Relaxed crystal structures

Li4MnH6 (Im-3m), relaxed in r2SCAN:
{"group": "Im-3m", "cell": {"a": 5.844}, "sites": [["Li", "8c", 0.25, 0.25, 0.25], ["Mn", "2a", 0, 0, 0], ["H", "12e", 0.2831, 0, 0]]}

Li2MnOS (Imma), relaxed in r2SCAN:
{"group": "Imma", "cell": {"a": 7.718, "b": 5.636, "c": 5.647}, "sites": [["Mn", "4a", 0, 0, 0], ["Li", "4b", 0, 0, 0.5], ["Li", "4c", 0.25, 0.25, 0.25], ["S", "4d", 0.25, 0.25, 0.75], ["O", "4e", 0, 0.25, 0.2461]]}

LiMnO2 (P21/c), relaxed in r2SCAN:
{"group": "P2_1/c", "cell": {"a": 4.974, "b": 3.05, "c": 4.971, "beta": 105.73}, "sites": [["Mn", "2a", 0, 0, 0], ["Li", "2d", 0.5, 0, 0.5], ["O", "4e", 0.2283, 0.0552, 0.7506]]}

Li2Mn2OS2 (I4/mmm), relaxed in r2SCAN:
{"group": "I4/mmm", "cell": {"a": 4.068, "c": 12.703}, "sites": [["Mn", "4c", 0, 0.5, 0], ["Li", "4d", 0, 0.5, 0.25], ["S", "4e", 0, 0, 0.3579], ["O", "2a", 0, 0, 0]]}

LiMn2NS (P4/mmm), relaxed in r2SCAN:
{"group": "P4/mmm", "cell": {"a": 4.013, "c": 4.084}, "sites": [["Li", "1a", 0, 0, 0], ["Mn", "2e", 0, 0.5, 0.5], ["N", "1b", 0, 0, 0.5], ["S", "1c", 0.5, 0.5, 0]]}

Li3MnPS (I212121), relaxed in r2SCAN:
{"group": "I2_12_12_1", "cell": {"a": 5.815, "b": 5.81, "c": 11.528}, "sites": [["Mn", "4c", 0, 0.25, 0.133], ["Li", "4c", 0, 0.25, 0.3794], ["Li", "4c", 0, 0.25, 0.6282], ["Li", "4c", 0, 0.25, 0.8693], ["P", "4a", 0.2378, 0, 0.25], ["S", "4b", 0.25, 0.4846, 0]]}

LiMnO2 (C2/c), relaxed in r2SCAN:
{"group": "C2/c", "cell": {"a": 9.897, "b": 3.056, "c": 4.961, "beta": 103.51}, "sites": [["Mn", "4c", 0.25, 0.25, 0], ["Li", "4e", 0, 0.2211, 0.25], ["O", "8f", 0.3634, 0.2973, 0.3646]]}

Li2MnOS (I212121), relaxed in r2SCAN:
{"group": "I2_12_12_1", "cell": {"a": 5.298, "b": 5.073, "c": 9.878}, "sites": [["Mn", "4c", 0, 0.25, 0.1727], ["Li", "4c", 0, 0.25, 0.6264], ["Li", "4c", 0, 0.25, 0.8567], ["O", "4a", 0.2767, 0, 0.25], ["S", "4b", 0.25, 0.4832, 0]]}

Li2MnN2 (I-42d), relaxed in r2SCAN:
{"group": "I-42d", "cell": {"a": 4.957, "c": 8.224}, "sites": [["Li", "8c", 0, 0, 0.3131], ["Mn", "4a", 0, 0, 0], ["N", "8d", 0.1768, 0.25, 0.125]]}

Li2MnO2 (I212121), relaxed in r2SCAN:
{"group": "I2_12_12_1", "cell": {"a": 4.94, "b": 4.648, "c": 8.732}, "sites": [["Mn", "4c", 0, 0.25, 0.1595], ["Li", "4c", 0, 0.25, 0.589], ["Li", "4c", 0, 0.25, 0.8679], ["O", "4a", 0.2882, 0, 0.25], ["O", "4b", 0.25, 0.4525, 0]]}

LiMnOF2 (Cc), relaxed in r2SCAN:
{"group": "Cc", "cell": {"a": 8.301, "b": 5.38, "c": 5.481, "beta": 124.3}, "sites": [["Mn", "4a", 0, 0.2481, 0], ["Li", "4a", 0.2912, 0.203, 0.8705], ["O", "4a", 0.2522, 0.1355, 0.2272], ["F", "4a", 0.0617, 0.6054, 0.2253], ["F", "4a", 0.9224, 0.0918, 0.2369]]}

Li2MnO2 (I212121), relaxed in HSE06:
{"group": "I2_12_12_1", "cell": {"a": 4.943, "b": 4.669, "c": 8.833}, "sites": [["Mn", "4c", 0, 0.25, 0.1547], ["Li", "4c", 0, 0.25, 0.5905], ["Li", "4c", 0, 0.25, 0.8663], ["O", "4a", 0.2872, 0, 0.25], ["O", "4b", 0.25, 0.456, 0]]}

Li2Mn2O3 (I4/mmm), relaxed in r2SCAN:
{"group": "I4/mmm", "cell": {"a": 4.13, "c": 7.755}, "sites": [["Li", "4e", 0, 0, 0.245], ["Mn", "4c", 0, 0.5, 0], ["O", "2a", 0, 0, 0], ["O", "4d", 0, 0.5, 0.25]]}
